Relaxed surfaces of Sc2Y2Ru2SnBa (Cmcm)

Miller indices refer to the conventional cell with roughly a = 4.8 Å, b = 35.1 Å, c = 4.8 Å. A slab's termination, or an adsorbate's site, needn't be the most stable one. Unless it was free, the lattice is the bulk crystal's, which may come from another functional.

A (010) slab (2 Ba, 4 Ru, 4 Sc, 2 Sn and 4 Y atoms), relaxed in r2SCAN+rVV10:
16
Lattice="4.7832 0 0 0 4.7735 0 0 0 31.0283" pbc="T T F"
Ba 0 3.58 7.888
Sn 2.392 1.193 9.035
Y 0 1.193 11.199
Y 2.392 3.58 11.209
Ru 2.392 1.193 13.022
Ru 0 3.58 12.963
Sc 0 1.193 14.317
Sc 2.392 3.58 14.331
Sc 2.392 1.193 16.697
Sc 0 3.58 16.711
Ru 2.392 3.58 18.007
Ru 0 1.193 18.065
Y 2.392 1.193 19.819
Y 0 3.58 19.829
Sn 2.392 3.58 21.993
Ba 0 1.193 23.141

A (010) slab with Ba2 beyond the crystal's formula (6 Ba, 8 Ru, 8 Sc, 4 Sn and 8 Y atoms), relaxed in r2SCAN+rVV10:
34
Lattice="4.7832 0 0 0 9.547 0 0 0 36.2423" pbc="T T F"
Ba 0 1.202 8.024
Ba 2.392 3.704 10.518
Ba 2.392 8.243 10.527
Sn 0 1.201 11.484
Sn 0 5.973 11.751
Y 2.392 1.196 13.783
Y 0 3.525 13.805
Y 2.392 5.974 13.829
Y 0 8.42 13.815
Ru 0 1.194 15.636
Ru 2.392 3.574 15.557
Ru 0 5.973 15.609
Ru 2.392 8.367 15.576
Sc 2.392 1.202 16.924
Sc 0 3.587 16.924
Sc 2.392 5.964 16.925
Sc 0 8.35 16.939
Sc 0 1.186 19.318
Sc 2.392 3.571 19.319
Sc 0 5.971 19.303
Sc 2.392 8.357 19.317
Ru 0 3.58 20.607
Ru 0 8.348 20.633
Ru 2.392 1.2 20.685
Ru 2.392 5.954 20.666
Y 0 1.249 22.437
Y 0 5.901 22.427
Y 2.392 8.347 22.413
Y 2.392 3.578 22.459
Sn 0 8.347 24.491
Sn 0 3.573 24.758
Ba 2.392 1.07 25.724
Ba 2.392 6.078 25.715
Ba 0 3.572 28.218

A (010) slab with Ba2Ru4Sc4Y4 beyond the crystal's formula (8 Ba, 16 Ru, 16 Sc, 6 Sn and 16 Y atoms), relaxed in r2SCAN+rVV10:
62
Lattice="4.7735 0 0 0 9.5664 0 0 0 48.8637" pbc="T T F"
Ba 3.58 0.131 7.76
Ba 3.58 4.65 7.76
Sn 1.193 2.39 8.816
Y 3.58 2.391 11.13
Y 1.193 0.02 11.164
Y 1.193 4.761 11.164
Y 3.58 7.175 11.23
Ru 1.193 2.39 12.946
Ru 3.58 4.79 12.908
Ru 1.193 7.173 12.929
Ru 3.58 9.56 12.909
Sc 3.58 2.392 14.273
Sc 1.193 4.786 14.277
Sc 3.58 7.174 14.309
Sc 1.193 9.561 14.277
Sc 3.58 0 16.707
Sc 1.193 2.391 16.711
Sc 3.58 4.782 16.708
Sc 1.193 7.173 16.716
Ru 3.58 2.392 18.014
Ru 3.58 7.174 18.02
Ru 1.193 4.781 18.081
Ru 1.193 9.565 18.079
Y 3.58 0.01 19.833
Y 1.193 2.389 19.826
Y 3.58 4.773 19.834
Y 1.193 7.174 19.828
Sn 3.58 2.389 22.031
Sn 3.58 7.177 22.004
Ba 1.193 0.002 23.138
Ba 1.193 4.781 23.129
Ba 3.58 2.394 25.735
Ba 3.58 7.173 25.726
Sn 1.193 4.786 26.833
Sn 1.193 9.564 26.859
Y 3.58 0 29.036
Y 1.193 2.402 29.029
Y 3.58 4.786 29.038
Y 1.193 7.165 29.03
Ru 1.193 0 30.844
Ru 3.58 2.394 30.783
Ru 1.193 4.783 30.849
Ru 3.58 7.176 30.785
Sc 3.58 0.002 32.148
Sc 1.193 2.393 32.156
Sc 3.58 4.784 32.152
Sc 1.193 7.175 32.157
Sc 1.193 0.001 34.554
Sc 3.58 2.388 34.587
Sc 1.193 4.783 34.591
Sc 3.58 7.18 34.587
Ru 3.58 0.001 35.935
Ru 3.58 4.784 35.918
Ru 1.193 2.385 35.956
Ru 1.193 7.182 35.955
Y 1.193 0 37.634
Y 3.58 2.413 37.7
Y 1.193 4.784 37.734
Y 3.58 7.155 37.7
Sn 3.58 4.784 40.048
Ba 1.193 2.525 41.104
Ba 1.193 7.043 41.104

A (010) slab with Ru4Sc4Y4 beyond the crystal's formula (2 Ba, 8 Ru, 8 Sc, 2 Sn and 8 Y atoms), relaxed in r2SCAN+rVV10:
28
Lattice="4.7832 0 0 0 4.7735 0 0 0 42.2861" pbc="T T F"
Y 2.392 1.193 7.873
Y 0 3.58 7.883
Ru 0 1.193 9.549
Ru 2.392 3.58 9.549
Sc 2.392 1.193 10.971
Sc 0 3.58 10.986
Sc 0 1.193 13.418
Sc 2.392 3.58 13.418
Ru 0 3.58 14.718
Ru 2.392 1.193 14.779
Y 0 1.193 16.536
Y 2.392 3.58 16.537
Sn 0 3.58 18.727
Ba 2.392 1.193 19.845
Ba 0 3.58 22.441
Sn 2.392 1.193 23.559
Y 0 1.193 25.749
Y 2.392 3.58 25.75
Ru 0 3.58 27.507
Ru 2.392 1.193 27.568
Sc 0 1.193 28.868
Sc 2.392 3.58 28.868
Sc 2.392 1.193 31.3
Sc 0 3.58 31.315
Ru 0 1.193 32.737
Ru 2.392 3.58 32.737
Y 2.392 1.193 34.404
Y 0 3.58 34.413

A (010) slab with Ba3Ru6Sn3Y12 beyond the crystal's formula (4 Ba, 8 Ru, 2 Sc, 4 Sn and 14 Y atoms), relaxed in r2SCAN+rVV10:
32
Lattice="4.7735 0 0 0 9.5664 0 0 0 31.2563" pbc="T T F"
Y 3.58 2.298 7.661
Y 1.193 4.787 7.673
Y 3.58 7.279 7.66
Sc 1.193 0.005 7.993
Ru 3.58 4.788 9.178
Ru 3.58 0.005 9.281
Ru 1.193 2.361 9.292
Ru 1.193 7.214 9.292
Y 3.58 2.426 10.977
Y 1.193 4.787 10.964
Y 3.58 7.149 10.975
Y 1.193 0.005 11.094
Sn 3.58 0.004 13.214
Sn 3.58 4.786 13.205
Ba 1.193 2.41 14.342
Ba 1.193 7.159 14.333
Ba 3.58 4.799 16.923
Ba 3.58 9.548 16.914
Sn 1.193 2.388 18.042
Sn 1.193 7.172 18.052
Y 3.58 2.387 20.162
Y 1.193 4.809 20.281
Y 3.58 7.171 20.292
Y 1.193 9.532 20.279
Ru 3.58 0.031 21.964
Ru 1.193 2.386 21.975
Ru 3.58 4.744 21.965
Ru 1.193 7.17 22.079
Sc 3.58 2.387 23.263
Y 1.193 0.094 23.595
Y 1.193 4.679 23.596
Y 3.58 7.171 23.584

A (010) slab with Ba2 beyond the crystal's formula (4 Ba, 4 Ru, 4 Sc, 2 Sn and 4 Y atoms), relaxed in r2SCAN+rVV10:
18
Lattice="4.7832 0 0 0 4.7735 0 0 0 36.2423" pbc="T T F"
Ba 0 1.193 7.962
Ba 2.392 3.58 10.554
Sn 0 1.193 11.568
Y 2.392 1.193 13.791
Y 0 3.58 13.801
Ru 0 1.193 15.616
Ru 2.392 3.58 15.556
Sc 2.392 1.193 16.917
Sc 0 3.58 16.923
Sc 0 1.193 19.319
Sc 2.392 3.58 19.326
Ru 0 3.58 20.627
Ru 2.392 1.193 20.686
Y 0 1.193 22.442
Y 2.392 3.58 22.451
Sn 0 3.58 24.674
Ba 2.392 1.193 25.688
Ba 0 3.58 28.281
